Relaxed surfaces of Ni2InO4 (Fd-3m)

Miller indices refer to the conventional cell with roughly a = 8.5 Å. A slab's termination, or an adsorbate's site, needn't be the most stable one. Unless it was free, the lattice is the bulk crystal's, which may come from another functional.

A (311) slab with O added as an adsorbate (16 In, 32 Ni and 65 O atoms, net moment 43.9 μB), relaxed in RPBE with the first 57 atoms held:
113
Lattice="10.6131 0 0 3.5377 11.7332 0 0 0 24.791" pbc="T T F"
O 5.672 1.838 6.379
O 5.528 5.006 6.444
Ni 4.582 6.641 6.364
O 8.129 10.001 6.396
O 6.278 7.463 6.492
O 11.562 7.733 6.58
O 9.832 1.806 6.726
In 7.758 2.299 6.853
O 10.69 4.674 6.863
In 9.607 8.449 6.856
O 12.524 10.731 7.003
Ni 7.051 5.87 7.228
Ni 12.17 5.901 7.206
Ni 10.534 0.068 7.333
Ni 11.38 2.935 7.268
In 4.52 3.339 7.345
Ni 13.076 8.874 7.257
Ni 9.143 11.64 7.305
In 6.376 9.398 7.422
O 1.488 1.16 7.605
O 2.469 3.927 7.57
O 3.256 7.013 7.619
O 4.355 10.045 7.714
O 7.885 4.226 7.801
O 8.669 6.743 7.82
O 10.023 10.057 8.204
O 7.211 0.791 8.254
Ni 9.696 5.04 8.444
Ni 11.636 10.91 8.706
O 4.622 0.219 9.079
O 10.736 3.426 9.141
O 11.53 5.898 9.134
O 9.756 0.022 9.233
O 6.365 6.059 9.172
O 12.568 9.243 9.191
In 2.612 0.834 9.395
O 5.353 3.216 9.352
O 7.219 9.036 9.39
In 4.358 6.659 9.467
Ni 1.741 4.281 9.826
Ni 6.989 4.284 9.781
Ni 7.957 7.211 9.792
Ni 6.158 1.325 9.873
Ni 3.671 10.102 9.856
Ni 8.9 10.12 9.892
In 9.612 1.929 10.114
O 8.682 5.333 10.15
In 11.551 7.705 10.253
O 10.598 11.196 10.38
O 2.579 2.646 10.522
O 7.656 2.559 10.461
O 3.337 5.17 10.535
O 9.561 8.249 10.505
O 4.504 8.414 10.585
O 5.3 11.055 10.614
Ni 4.363 3.474 11.129
Ni 6.25 9.326 11.162
O 5.271 1.713 11.517
O 6.099 4.371 11.727
O 11.654 4.532 11.788
O 7.259 7.637 11.761
O 8.053 10.188 11.811
O 13.592 10.244 11.837
O 10.621 1.615 11.927
In 9.646 5.033 12.057
O 12.549 7.444 12.112
In 11.624 10.827 12.167
Ni 6.866 2.617 12.408
Ni 1.696 2.682 12.421
Ni 4.456 11.49 12.44
Ni 2.655 5.567 12.478
Ni 3.64 8.509 12.492
Ni 8.876 8.509 12.46
O 3.376 3.772 12.935
In 6.254 6.136 12.859
O 5.305 9.571 12.916
In 4.501 0.331 12.985
O 7.908 0.987 13.047
O 4.224 6.714 13.053
O 9.701 6.872 13.112
O 2.436 0.874 13.212
O 8.56 3.563 13.168
O 10.536 9.303 13.152
Ni 9.506 1.897 13.625
Ni 11.558 7.703 13.805
O 10.449 0.308 14.095
O 5.68 2.024 14.099
O 11.127 2.765 14.117
O 1.93 6.07 14.404
O 2.786 8.574 14.422
O 7.503 5.886 14.702
O 8.234 8.702 14.702
O 9.103 11.34 14.765
Ni 6.99 0.839 14.913
In 6.133 9.316 14.916
Ni 1.463 1.196 14.976
In 4.274 3.379 14.982
Ni 7.954 3.971 15.039
Ni 3.548 6.899 15.018
Ni 9.094 6.879 15.065
Ni 9.901 9.702 15.056
O 8.377 2.142 15.272
In 11.65 4.37 15.435
O 10.611 7.975 15.427
In 13.495 10.463 15.422
O 9.725 5.149 15.646
O 11.41 10.905 15.59
Ni 5.868 5.768 15.694
O 5.238 7.532 15.652
O 2.448 2.771 15.896
O 6.308 4.019 15.898
O 4.087 5.37 15.931
O 4.974 10.816 15.863

A (311) slab with N added as an adsorbate (16 In, 1 N, 32 Ni and 64 O atoms, net moment 43.8 μB), relaxed in RPBE with the first 57 atoms held:
113
Lattice="10.6131 0 0 3.5377 11.7332 0 0 0 24.791" pbc="T T F"
O 5.672 1.838 6.379
O 5.528 5.006 6.444
Ni 4.582 6.641 6.364
O 8.129 10.001 6.396
O 6.278 7.463 6.492
O 11.562 7.733 6.58
O 9.832 1.806 6.726
In 7.758 2.299 6.853
O 10.69 4.674 6.863
In 9.607 8.449 6.856
O 12.524 10.731 7.003
Ni 7.051 5.87 7.228
Ni 12.17 5.901 7.206
Ni 10.534 0.068 7.333
Ni 11.38 2.935 7.268
In 4.52 3.339 7.345
Ni 13.076 8.874 7.257
Ni 9.143 11.64 7.305
In 6.376 9.398 7.422
O 1.488 1.16 7.605
O 2.469 3.927 7.57
O 3.256 7.013 7.619
O 4.355 10.045 7.714
O 7.885 4.226 7.801
O 8.669 6.743 7.82
O 10.023 10.057 8.204
O 7.211 0.791 8.254
Ni 9.696 5.04 8.444
Ni 11.636 10.91 8.706
O 4.622 0.219 9.079
O 10.736 3.426 9.141
O 11.53 5.898 9.134
O 9.756 0.022 9.233
O 6.365 6.059 9.172
O 12.568 9.243 9.191
In 2.612 0.834 9.395
O 5.353 3.216 9.352
O 7.219 9.036 9.39
In 4.358 6.659 9.467
Ni 1.741 4.281 9.826
Ni 6.989 4.284 9.781
Ni 7.957 7.211 9.792
Ni 6.158 1.325 9.873
Ni 3.671 10.102 9.856
Ni 8.9 10.12 9.892
In 9.612 1.929 10.114
O 8.682 5.333 10.15
In 11.551 7.705 10.253
O 10.598 11.196 10.38
O 2.579 2.646 10.522
O 7.656 2.559 10.461
O 3.337 5.17 10.535
O 9.561 8.249 10.505
O 4.504 8.414 10.585
O 5.3 11.055 10.614
Ni 4.363 3.474 11.129
Ni 6.25 9.326 11.162
O 5.303 1.74 11.654
O 6.107 4.393 11.703
O 7.277 7.653 11.724
O 11.655 4.541 11.786
O 8.037 10.164 11.77
O 13.58 10.233 11.842
O 10.602 1.608 11.934
In 9.654 5.056 12.057
O 12.561 7.461 12.129
In 11.623 10.866 12.175
Ni 1.696 2.676 12.405
Ni 6.923 2.685 12.431
Ni 8.89 8.523 12.447
Ni 4.45 11.474 12.435
Ni 2.647 5.572 12.49
Ni 3.627 8.503 12.515
In 6.234 6.179 12.775
In 4.453 0.242 12.899
O 3.379 3.752 12.906
O 5.276 9.544 12.934
O 7.929 1.035 13.056
O 4.23 6.712 13.096
O 9.729 6.907 13.104
O 10.523 9.358 13.15
O 2.442 0.86 13.219
O 8.63 3.564 13.163
Ni 9.554 1.899 13.616
Ni 11.56 7.73 13.841
O 10.461 0.283 14.074
O 11.162 2.744 14.11
O 6.175 2.651 14.435
O 1.946 6.036 14.458
O 2.787 8.528 14.512
O 7.426 6.005 14.567
O 8.19 8.806 14.677
O 9.13 11.604 14.672
Ni 7.123 0.987 14.945
In 4.188 3.348 14.886
Ni 1.458 1.156 14.99
Ni 9.031 6.962 15.011
In 6.075 9.286 14.95
Ni 9.868 9.839 15.014
Ni 7.995 3.999 15.092
Ni 3.601 6.837 15.072
O 8.615 2.095 15.308
In 11.584 4.369 15.418
O 10.532 8.059 15.418
In 13.474 10.465 15.433
O 9.637 5.18 15.588
O 11.403 10.986 15.559
O 5.237 7.507 15.743
O 2.426 2.759 15.899
O 4.227 5.248 15.893
Ni 6.072 5.746 15.911
O 4.952 10.834 15.878
N 6.961 4.421 16.471

A (311) slab (16 In, 32 Ni and 64 O atoms, net moment 43.9 μB), relaxed in RPBE with the first 57 atoms held:
112
Lattice="10.6131 0 0 3.5377 11.7332 0 0 0 24.791" pbc="T T F"
O 5.672 1.838 6.379
O 5.528 5.006 6.444
Ni 4.582 6.641 6.364
O 8.129 10.001 6.396
O 6.278 7.463 6.492
O 11.562 7.733 6.58
O 9.832 1.806 6.726
In 7.758 2.299 6.853
O 10.69 4.674 6.863
In 9.607 8.449 6.856
O 12.524 10.731 7.003
Ni 7.051 5.87 7.228
Ni 12.17 5.901 7.206
Ni 10.534 0.068 7.333
Ni 11.38 2.935 7.268
In 4.52 3.339 7.345
Ni 13.076 8.874 7.257
Ni 9.143 11.64 7.305
In 6.376 9.398 7.422
O 1.488 1.16 7.605
O 2.469 3.927 7.57
O 3.256 7.013 7.619
O 4.355 10.045 7.714
O 7.885 4.226 7.801
O 8.669 6.743 7.82
O 10.023 10.057 8.204
O 7.211 0.791 8.254
Ni 9.696 5.04 8.444
Ni 11.636 10.91 8.706
O 4.622 0.219 9.079
O 10.736 3.426 9.141
O 11.53 5.898 9.134
O 9.756 0.022 9.233
O 6.365 6.059 9.172
O 12.568 9.243 9.191
In 2.612 0.834 9.395
O 5.353 3.216 9.352
O 7.219 9.036 9.39
In 4.358 6.659 9.467
Ni 1.741 4.281 9.826
Ni 6.989 4.284 9.781
Ni 7.957 7.211 9.792
Ni 6.158 1.325 9.873
Ni 3.671 10.102 9.856
Ni 8.9 10.12 9.892
In 9.612 1.929 10.114
O 8.682 5.333 10.15
In 11.551 7.705 10.253
O 10.598 11.196 10.38
O 2.579 2.646 10.522
O 7.656 2.559 10.461
O 3.337 5.17 10.535
O 9.561 8.249 10.505
O 4.504 8.414 10.585
O 5.3 11.055 10.614
Ni 4.363 3.474 11.129
Ni 6.25 9.326 11.162
O 5.312 1.745 11.675
O 6.11 4.387 11.711
O 11.666 4.549 11.784
O 7.273 7.627 11.759
O 8.034 10.155 11.766
O 13.572 10.242 11.829
O 10.628 1.603 11.911
In 9.678 5.092 12.032
O 12.546 7.468 12.139
In 11.616 10.871 12.177
Ni 1.713 2.678 12.399
Ni 6.94 2.696 12.434
Ni 4.455 11.475 12.418
Ni 2.656 5.588 12.498
Ni 3.625 8.518 12.51
Ni 8.869 8.52 12.466
In 6.26 6.139 12.831
In 4.462 0.233 12.895
O 3.395 3.764 12.904
O 5.262 9.582 12.94
O 7.933 1.045 13.057
O 8.659 3.558 13.098
O 4.252 6.742 13.124
O 10.495 9.37 13.148
O 2.451 0.846 13.21
O 9.695 6.898 13.154
Ni 9.589 1.889 13.587
Ni 11.53 7.762 13.845
O 10.476 0.275 14.037
O 11.204 2.74 14.086
O 1.94 6.061 14.459
O 2.727 8.579 14.483
O 6.256 2.751 14.565
O 7.362 5.783 14.712
O 8.145 8.877 14.703
O 9.127 11.639 14.683
In 4.241 3.405 14.872
In 6.093 9.457 14.948
Ni 7.153 1 14.956
Ni 1.471 1.157 14.986
Ni 8.156 3.934 15.014
Ni 9.845 9.864 15.02
Ni 3.562 6.932 15.055
Ni 9.062 6.886 15.064
O 8.7 2.071 15.289
In 11.629 4.351 15.429
O 10.538 8.127 15.427
In 13.468 10.501 15.438
O 11.392 10.994 15.561
O 9.676 5.065 15.694
O 4.315 5.337 15.817
O 2.488 2.795 15.891
Ni 6.009 6.165 15.913
O 5.072 7.801 15.861
O 4.945 10.964 15.908

A (311) slab with H added as an adsorbate (1 H, 12 In, 24 Ni and 48 O atoms, net moment 37 μB), relaxed in RPBE with the first 49 atoms held:
85
Lattice="10.6131 0 0 3.5377 11.7332 0 0 0 22.1783" pbc="T T F"
O 5.701 1.842 6.371
O 5.502 5.039 6.429
Ni 4.549 6.673 6.399
O 6.248 7.495 6.517
O 8.13 9.995 6.455
O 11.558 7.742 6.592
O 9.832 1.795 6.665
In 7.781 2.315 6.88
O 10.613 4.662 6.911
In 9.612 8.452 6.885
O 12.519 10.745 7.051
In 4.47 3.348 7.238
Ni 7.032 5.898 7.24
Ni 12.132 5.893 7.22
Ni 10.523 0.086 7.345
Ni 11.332 2.93 7.269
Ni 13.058 8.882 7.29
Ni 9.183 11.633 7.305
O 2.412 3.939 7.5
In 6.379 9.397 7.487
O 1.485 1.17 7.551
O 3.225 7.017 7.667
O 7.879 4.248 7.829
O 8.648 6.767 7.834
O 4.351 10.066 7.758
O 10.065 10.058 8.236
O 7.237 0.79 8.259
Ni 9.66 5.026 8.5
Ni 11.656 10.934 8.762
O 4.646 0.165 9.044
O 11.407 5.919 9.122
O 5.272 3.184 9.234
O 10.62 3.34 9.157
O 6.367 6.118 9.161
O 12.582 9.276 9.236
O 9.774 0.059 9.276
In 2.657 0.799 9.284
In 4.386 6.682 9.478
O 7.201 9.053 9.489
Ni 6.985 4.263 9.748
Ni 6.191 1.333 9.839
Ni 1.624 4.255 9.822
Ni 7.96 7.2 9.839
Ni 3.683 10.145 9.856
Ni 8.935 10.137 9.93
O 8.719 5.347 10.189
In 11.533 7.718 10.2
In 9.725 1.868 10.394
O 10.648 11.216 10.444
O 2.602 2.584 10.444
O 3.281 5.19 10.439
O 7.736 2.537 10.544
O 9.557 8.281 10.537
O 5.311 11.097 10.547
O 4.545 8.488 10.555
Ni 4.27 3.427 10.967
Ni 6.25 9.352 11.175
O 5.859 4.304 11.484
O 5.345 1.715 11.636
O 7.281 7.597 11.842
O 7.991 10.135 11.805
O 11.557 4.37 11.903
O 12.679 7.408 12.024
O 13.568 10.383 12.046
O 10.789 1.516 12.169
In 9.569 5.102 12.185
In 11.564 11.006 12.333
Ni 1.767 2.627 12.363
Ni 6.916 2.859 12.355
Ni 2.842 5.521 12.381
Ni 8.905 8.516 12.448
Ni 4.519 11.471 12.42
Ni 3.808 8.481 12.456
In 4.211 0.308 12.613
O 3.349 3.661 12.658
In 6.291 5.95 12.782
O 5.318 9.756 12.782
O 2.337 0.927 13.139
O 4.348 6.651 13.096
O 7.843 4.457 13.221
O 9.734 6.956 13.215
O 7.741 1.184 13.292
Ni 11.4 7.834 13.316
O 10.445 9.486 13.277
H 8.563 1.444 13.742

A (311) slab (12 In, 24 Ni and 48 O atoms, net moment 36 μB), relaxed in RPBE with the first 49 atoms held:
84
Lattice="10.6131 0 0 3.5377 11.7332 0 0 0 22.1783" pbc="T T F"
O 5.701 1.842 6.371
O 5.502 5.039 6.429
Ni 4.549 6.673 6.399
O 6.248 7.495 6.517
O 8.13 9.995 6.455
O 11.558 7.742 6.592
O 9.832 1.795 6.665
In 7.781 2.315 6.88
O 10.613 4.662 6.911
In 9.612 8.452 6.885
O 12.519 10.745 7.051
In 4.47 3.348 7.238
Ni 7.032 5.898 7.24
Ni 12.132 5.893 7.22
Ni 10.523 0.086 7.345
Ni 11.332 2.93 7.269
Ni 13.058 8.882 7.29
Ni 9.183 11.633 7.305
O 2.412 3.939 7.5
In 6.379 9.397 7.487
O 1.485 1.17 7.551
O 3.225 7.017 7.667
O 7.879 4.248 7.829
O 8.648 6.767 7.834
O 4.351 10.066 7.758
O 10.065 10.058 8.236
O 7.237 0.79 8.259
Ni 9.66 5.026 8.5
Ni 11.656 10.934 8.762
O 4.646 0.165 9.044
O 11.407 5.919 9.122
O 5.272 3.184 9.234
O 10.62 3.34 9.157
O 6.367 6.118 9.161
O 12.582 9.276 9.236
O 9.774 0.059 9.276
In 2.657 0.799 9.284
In 4.386 6.682 9.478
O 7.201 9.053 9.489
Ni 6.985 4.263 9.748
Ni 6.191 1.333 9.839
Ni 1.624 4.255 9.822
Ni 7.96 7.2 9.839
Ni 3.683 10.145 9.856
Ni 8.935 10.137 9.93
O 8.719 5.347 10.189
In 11.533 7.718 10.2
In 9.725 1.868 10.394
O 10.648 11.216 10.444
O 2.607 2.607 10.402
O 3.338 5.124 10.443
O 9.551 8.281 10.518
O 5.301 11.06 10.521
O 7.736 2.501 10.634
O 4.511 8.481 10.557
Ni 4.263 3.465 10.916
Ni 6.259 9.374 11.178
O 5.145 1.876 11.419
O 5.854 4.341 11.442
O 7.27 7.633 11.844
O 8.041 10.151 11.849
O 11.569 4.334 11.92
O 12.692 7.38 12.012
O 10.896 1.496 12.128
In 9.541 5.001 12.191
O 13.506 10.461 12.179
Ni 1.859 2.58 12.334
Ni 6.736 2.767 12.372
Ni 2.859 5.517 12.387
Ni 8.886 8.502 12.439
In 11.448 11.051 12.441
Ni 4.586 11.469 12.41
Ni 3.787 8.506 12.46
O 3.401 3.655 12.627
In 4.601 0.351 12.799
In 6.307 5.947 12.793
O 5.306 9.737 12.767
O 2.55 0.871 13.013
O 4.36 6.656 13.087
O 7.788 4.404 13.221
O 9.668 6.903 13.162
O 6.679 0.823 13.307
Ni 11.368 7.724 13.28
O 10.415 9.358 13.25

A (311) slab with N added as an adsorbate (16 In, 1 N, 32 Ni and 64 O atoms, net moment 47 μB), relaxed in r2SCAN with the first 57 atoms held:
113
Lattice="10.399 0 0 3.4663 11.4965 0 0 0 24.5802" pbc="T T F"
Ni 4.499 6.507 6.31
O 5.569 1.815 6.388
O 7.967 9.791 6.408
O 5.421 4.892 6.474
O 6.161 7.323 6.533
O 11.31 7.57 6.586
O 9.633 1.783 6.744
In 7.602 2.262 6.842
O 10.464 4.54 6.821
In 9.406 8.275 6.854
O 12.25 10.557 6.98
Ni 11.159 2.866 7.241
Ni 6.913 5.749 7.228
Ni 11.927 5.775 7.184
Ni 12.814 8.694 7.23
Ni 10.32 0.077 7.31
In 4.424 3.263 7.349
Ni 8.972 11.41 7.259
In 6.24 9.235 7.417
O 1.466 1.128 7.573
O 2.415 3.831 7.568
O 3.211 6.861 7.578
O 4.248 9.856 7.663
O 7.725 4.131 7.775
O 8.496 6.608 7.796
O 9.864 9.859 8.141
O 7.11 0.776 8.199
Ni 9.5 4.926 8.402
Ni 11.414 10.702 8.651
O 4.526 0.221 8.981
O 10.539 3.331 9.078
O 11.299 5.768 9.079
O 6.23 5.91 9.104
O 12.295 9.07 9.111
O 9.561 0.041 9.163
In 2.576 0.814 9.329
O 5.254 3.182 9.29
O 7.061 8.867 9.31
In 4.268 6.5 9.385
Ni 1.703 4.184 9.749
Ni 6.849 4.204 9.724
Ni 7.805 7.068 9.723
Ni 6.036 1.296 9.802
Ni 3.61 9.892 9.766
Ni 8.73 9.926 9.807
In 9.397 1.902 10.028
O 8.497 5.192 10.089
In 11.325 7.554 10.149
O 10.435 10.979 10.28
O 7.499 2.542 10.383
O 2.505 2.59 10.408
O 3.245 5.061 10.431
O 9.387 8.091 10.425
O 4.411 8.204 10.486
O 5.216 10.84 10.506
Ni 4.273 3.404 11.035
Ni 6.126 9.137 11.046
O 5.175 1.695 11.561
O 5.981 4.334 11.579
O 7.161 7.501 11.626
O 11.395 4.445 11.661
O 7.9 9.957 11.67
O 13.301 9.995 11.702
O 10.338 1.567 11.82
In 9.455 4.983 11.955
O 12.302 7.351 11.995
In 11.409 10.652 12.049
Ni 1.656 2.611 12.278
Ni 6.78 2.646 12.303
Ni 8.714 8.369 12.324
Ni 4.357 11.246 12.291
Ni 2.58 5.462 12.359
Ni 3.546 8.332 12.359
In 6.088 6.075 12.619
In 4.347 0.23 12.749
O 3.329 3.663 12.769
O 5.149 9.341 12.787
O 7.765 1.01 12.92
O 8.481 3.496 13.044
O 4.142 6.616 12.955
O 9.529 6.794 12.98
O 10.284 9.216 13.003
O 2.401 0.83 13.108
Ni 9.359 1.853 13.459
Ni 11.327 7.616 13.69
O 10.198 0.274 13.906
O 10.919 2.67 13.956
O 6.115 2.647 14.309
O 1.928 5.92 14.314
O 2.726 8.374 14.341
O 7.202 5.774 14.364
O 8.011 8.716 14.492
O 8.93 11.411 14.502
In 4.132 3.25 14.662
In 5.976 9.198 14.732
Ni 6.992 0.975 14.766
Ni 1.417 1.113 14.828
Ni 9.649 9.683 14.835
Ni 7.82 3.908 14.866
Ni 3.556 6.729 14.858
Ni 8.866 6.8 14.86
O 8.485 2.024 15.119
In 11.355 4.268 15.218
In 13.187 10.258 15.241
O 10.345 8.009 15.257
O 11.161 10.769 15.34
O 9.454 5.011 15.402
O 4.296 5.154 15.532
O 5.144 7.459 15.539
O 2.404 2.744 15.678
O 4.83 10.662 15.671
Ni 6.024 5.778 15.818
N 6.889 4.333 16.322

A (311) slab with O added as an adsorbate (16 In, 32 Ni and 65 O atoms, net moment 47.7 μB), relaxed in r2SCAN with the first 57 atoms held:
113
Lattice="10.399 0 0 3.4663 11.4965 0 0 0 24.5802" pbc="T T F"
Ni 4.499 6.507 6.31
O 5.569 1.815 6.388
O 7.967 9.791 6.408
O 5.421 4.892 6.474
O 6.161 7.323 6.533
O 11.31 7.57 6.586
O 9.633 1.783 6.744
In 7.602 2.262 6.842
O 10.464 4.54 6.821
In 9.406 8.275 6.854
O 12.25 10.557 6.98
Ni 11.159 2.866 7.241
Ni 6.913 5.749 7.228
Ni 11.927 5.775 7.184
Ni 12.814 8.694 7.23
Ni 10.32 0.077 7.31
In 4.424 3.263 7.349
Ni 8.972 11.41 7.259
In 6.24 9.235 7.417
O 1.466 1.128 7.573
O 2.415 3.831 7.568
O 3.211 6.861 7.578
O 4.248 9.856 7.663
O 7.725 4.131 7.775
O 8.496 6.608 7.796
O 9.864 9.859 8.141
O 7.11 0.776 8.199
Ni 9.5 4.926 8.402
Ni 11.414 10.702 8.651
O 4.526 0.221 8.981
O 10.539 3.331 9.078
O 11.299 5.768 9.079
O 6.23 5.91 9.104
O 12.295 9.07 9.111
O 9.561 0.041 9.163
In 2.576 0.814 9.329
O 5.254 3.182 9.29
O 7.061 8.867 9.31
In 4.268 6.5 9.385
Ni 1.703 4.184 9.749
Ni 6.849 4.204 9.724
Ni 7.805 7.068 9.723
Ni 6.036 1.296 9.802
Ni 3.61 9.892 9.766
Ni 8.73 9.926 9.807
In 9.397 1.902 10.028
O 8.497 5.192 10.089
In 11.325 7.554 10.149
O 10.435 10.979 10.28
O 7.499 2.542 10.383
O 2.505 2.59 10.408
O 3.245 5.061 10.431
O 9.387 8.091 10.425
O 4.411 8.204 10.486
O 5.216 10.84 10.506
Ni 4.273 3.404 11.035
Ni 6.126 9.137 11.046
O 5.176 1.686 11.535
O 5.986 4.337 11.588
O 7.154 7.5 11.626
O 11.396 4.444 11.664
O 7.902 9.96 11.676
O 13.312 10 11.699
O 10.346 1.578 11.817
In 9.449 4.961 11.957
O 12.288 7.35 11.997
In 11.414 10.634 12.038
Ni 1.666 2.616 12.285
Ni 6.773 2.63 12.303
Ni 8.706 8.361 12.324
Ni 4.366 11.251 12.288
Ni 2.582 5.46 12.357
Ni 3.55 8.333 12.354
In 6.1 6.072 12.643
In 4.36 0.245 12.756
O 3.337 3.673 12.803
O 5.158 9.341 12.786
O 7.781 0.988 12.908
O 8.453 3.486 13.044
O 4.136 6.61 12.956
O 9.509 6.775 12.983
O 10.288 9.197 12.998
O 2.408 0.833 13.105
Ni 9.358 1.848 13.457
Ni 11.307 7.618 13.666
O 10.218 0.28 13.9
O 10.917 2.677 13.959
O 6.047 2.512 14.207
O 1.877 5.955 14.292
O 2.702 8.408 14.306
O 7.165 5.865 14.438
O 8.023 8.71 14.504
O 8.935 11.368 14.504
In 4.173 3.262 14.709
In 5.989 9.194 14.723
Ni 6.985 0.94 14.752
Ni 1.43 1.123 14.825
Ni 3.482 6.771 14.842
Ni 9.662 9.665 14.836
Ni 8.864 6.799 14.878
Ni 7.899 3.896 14.961
O 8.492 1.982 15.115
In 11.384 4.266 15.22
O 10.369 7.989 15.24
In 13.195 10.277 15.239
O 11.166 10.752 15.347
O 9.473 4.988 15.42
O 5.095 7.459 15.512
O 4.158 5.211 15.569
O 2.416 2.745 15.685
O 4.84 10.651 15.669
Ni 5.879 5.783 15.752
O 6.549 4.239 16.205

A (311) slab (16 In, 32 Ni and 64 O atoms, net moment 48 μB), relaxed in r2SCAN with the first 57 atoms held:
112
Lattice="10.399 0 0 3.4663 11.4965 0 0 0 24.5802" pbc="T T F"
Ni 4.499 6.507 6.31
O 5.569 1.815 6.388
O 7.967 9.791 6.408
O 5.421 4.892 6.474
O 6.161 7.323 6.533
O 11.31 7.57 6.586
O 9.633 1.783 6.744
In 7.602 2.262 6.842
O 10.464 4.54 6.821
In 9.406 8.275 6.854
O 12.25 10.557 6.98
Ni 11.159 2.866 7.241
Ni 6.913 5.749 7.228
Ni 11.927 5.775 7.184
Ni 12.814 8.694 7.23
Ni 10.32 0.077 7.31
In 4.424 3.263 7.349
Ni 8.972 11.41 7.259
In 6.24 9.235 7.417
O 1.466 1.128 7.573
O 2.415 3.831 7.568
O 3.211 6.861 7.578
O 4.248 9.856 7.663
O 7.725 4.131 7.775
O 8.496 6.608 7.796
O 9.864 9.859 8.141
O 7.11 0.776 8.199
Ni 9.5 4.926 8.402
Ni 11.414 10.702 8.651
O 4.526 0.221 8.981
O 10.539 3.331 9.078
O 11.299 5.768 9.079
O 6.23 5.91 9.104
O 12.295 9.07 9.111
O 9.561 0.041 9.163
In 2.576 0.814 9.329
O 5.254 3.182 9.29
O 7.061 8.867 9.31
In 4.268 6.5 9.385
Ni 1.703 4.184 9.749
Ni 6.849 4.204 9.724
Ni 7.805 7.068 9.723
Ni 6.036 1.296 9.802
Ni 3.61 9.892 9.766
Ni 8.73 9.926 9.807
In 9.397 1.902 10.028
O 8.497 5.192 10.089
In 11.325 7.554 10.149
O 10.435 10.979 10.28
O 7.499 2.542 10.383
O 2.505 2.59 10.408
O 3.245 5.061 10.431
O 9.387 8.091 10.425
O 4.411 8.204 10.486
O 5.216 10.84 10.506
Ni 4.273 3.404 11.035
Ni 6.126 9.137 11.046
O 5.184 1.7 11.575
O 5.987 4.337 11.597
O 7.154 7.48 11.649
O 11.41 4.451 11.656
O 7.896 9.951 11.673
O 13.299 10 11.696
O 10.362 1.562 11.801
In 9.472 4.987 11.931
O 12.294 7.351 11.997
In 11.402 10.643 12.051
Ni 1.669 2.615 12.273
Ni 6.788 2.65 12.314
Ni 8.698 8.356 12.329
Ni 4.364 11.245 12.279
Ni 2.593 5.473 12.356
Ni 3.55 8.339 12.357
In 6.128 6.043 12.695
In 4.356 0.23 12.751
O 3.335 3.675 12.772
O 5.145 9.362 12.792
O 7.77 1.005 12.919
O 8.501 3.472 12.97
O 4.166 6.633 12.976
O 9.5 6.773 13
O 10.265 9.206 13
O 2.407 0.824 13.101
Ni 9.384 1.84 13.43
Ni 11.297 7.618 13.674
O 10.222 0.269 13.881
O 10.934 2.682 13.94
O 1.898 5.941 14.285
O 2.671 8.413 14.306
O 6.15 2.686 14.419
O 7.184 5.681 14.504
O 7.986 8.708 14.516
O 8.934 11.411 14.508
In 4.157 3.307 14.663
In 5.977 9.278 14.731
Ni 7.012 0.968 14.772
Ni 1.427 1.132 14.822
Ni 9.642 9.675 14.837
Ni 7.982 3.848 14.851
Ni 3.482 6.795 14.852
Ni 8.869 6.765 14.894
O 8.548 1.986 15.101
In 11.391 4.268 15.225
O 10.341 7.995 15.25
In 13.198 10.281 15.241
O 11.166 10.759 15.337
O 9.487 4.972 15.492
O 4.234 5.221 15.544
O 4.976 7.65 15.607
O 2.43 2.754 15.676
O 4.832 10.726 15.692
Ni 5.895 6.034 15.773
